Relaxed structures from a DFT study of a free-standing (10-10) film of 6 cation layers cut from wurtzite (P63mc) AlN; 2×1 cell, with 2 NH3 taken up on each face per 31 Å² cell

They can include metastable forms, forms that only their symmetry keeps from distorting, and reference structures, such as a clean host or a free molecule. Many lattices were held, and may come from another functional. Learned potentials proposed many of the starting structures, and made any amorphous part.

A film (24 Al, 12 H and 28 N atoms), relaxed in r2SCAN+rVV10:
64
Lattice="6.2034 0 0 0 4.9695 0 0 0 33.4" pbc="T T F"
H 0.277 4.853 6.998
H 3.379 4.853 6.998
H 2.067 4 7.475
H 5.169 4 7.475
N 2.981 4.332 7.769
N 6.083 4.332 7.769
H 0.024 2.282 8.662
H 3.126 2.282 8.662
Al 3.091 4.946 9.489
Al 6.193 4.946 9.489
N 0.01 1.871 9.605
N 3.111 1.871 9.605
N 1.544 4.38 10.422
N 4.645 4.38 10.422
Al 1.557 2.505 10.454
Al 4.659 2.505 10.454
N 1.554 1.894 12.228
N 4.656 1.894 12.228
Al 1.55 4.966 12.212
Al 4.652 4.966 12.212
Al 0.003 2.484 13.124
Al 3.104 2.484 13.124
N 0 4.38 13.114
N 3.102 4.38 13.114
N 0.002 1.895 14.912
N 3.104 1.895 14.912
Al 0.001 4.968 14.906
Al 3.103 4.968 14.906
Al 1.553 2.484 15.807
Al 4.654 2.484 15.807
N 1.552 4.381 15.803
N 4.654 4.381 15.803
Al 1.552 0 17.593
Al 4.654 0 17.593
N 1.553 1.896 17.598
N 4.655 1.896 17.598
Al 0.002 2.484 18.494
Al 3.104 2.484 18.494
N 0.001 4.381 18.488
N 3.103 4.381 18.488
Al 0.001 0 20.276
Al 3.102 0 20.276
N 0.004 1.896 20.286
N 3.106 1.896 20.286
Al 1.556 2.482 21.188
Al 4.657 2.482 21.188
N 1.551 4.379 21.172
N 4.653 4.379 21.172
Al 1.549 0.021 22.946
Al 4.651 0.021 22.946
N 1.563 1.896 22.979
N 4.664 1.896 22.979
N 3.097 4.356 23.795
N 6.198 4.356 23.795
Al 0.015 2.461 23.911
Al 3.117 2.461 23.911
H 3.082 4.767 24.738
H 6.183 4.767 24.738
N 0.125 1.848 25.631
N 3.227 1.848 25.631
H 1.039 1.516 25.926
H 4.14 1.516 25.926
H 2.83 2.371 26.401
H 5.931 2.37 26.402

A film (24 Al, 12 H and 28 N atoms), relaxed in r2SCAN+rVV10:
64
Lattice="6.2034 0 0 0 4.9695 0 0 0 33.2" pbc="T T F"
H 0.788 4.894 6.997
H 5.396 4.877 7.006
H 2.271 3.892 7.126
H 3.902 3.896 7.103
N 6.201 4.525 7.516
N 3.093 4.251 7.589
H 0.003 2.278 8.468
H 3.104 2.282 8.492
Al 3.104 4.924 9.282
Al 0.002 4.969 9.299
N 3.106 1.843 9.422
N 0.004 1.896 9.422
N 1.55 4.385 10.216
N 4.658 4.385 10.216
Al 1.559 2.509 10.259
Al 4.652 2.509 10.259
Al 1.554 0.003 12.009
Al 4.655 0.003 12.009
N 1.555 1.9 12.033
N 4.657 1.9 12.033
Al 0.004 2.49 12.927
Al 3.106 2.488 12.928
N 0.003 4.386 12.912
N 3.105 4.385 12.911
Al 0.003 0.004 14.705
Al 3.105 0.003 14.705
N 0.004 1.901 14.715
N 3.105 1.9 14.715
Al 1.554 2.489 15.609
Al 4.656 2.489 15.609
N 1.554 4.386 15.602
N 4.656 4.386 15.602
Al 1.554 0.004 17.393
Al 4.656 0.004 17.393
N 1.554 1.9 17.4
N 4.656 1.9 17.4
Al 0.003 2.488 18.296
Al 3.105 2.488 18.296
N 0.003 4.385 18.289
N 3.105 4.385 18.289
Al 0.001 0.003 20.077
Al 3.103 0.003 20.077
N 0.004 1.899 20.088
N 3.106 1.899 20.088
Al 1.555 2.485 20.99
Al 4.657 2.485 20.99
N 1.552 4.383 20.974
N 4.653 4.383 20.974
Al 1.55 0.024 22.748
Al 4.652 0.024 22.748
N 1.564 1.899 22.78
N 4.666 1.899 22.78
N 3.098 4.359 23.597
N 6.199 4.359 23.597
Al 0.017 2.464 23.713
Al 3.118 2.464 23.713
H 3.082 4.77 24.54
H 6.184 4.77 24.54
N 0.124 1.849 25.432
N 3.226 1.849 25.432
H 1.037 1.516 25.728
H 4.139 1.516 25.728
H 2.828 2.37 26.203
H 5.929 2.371 26.202
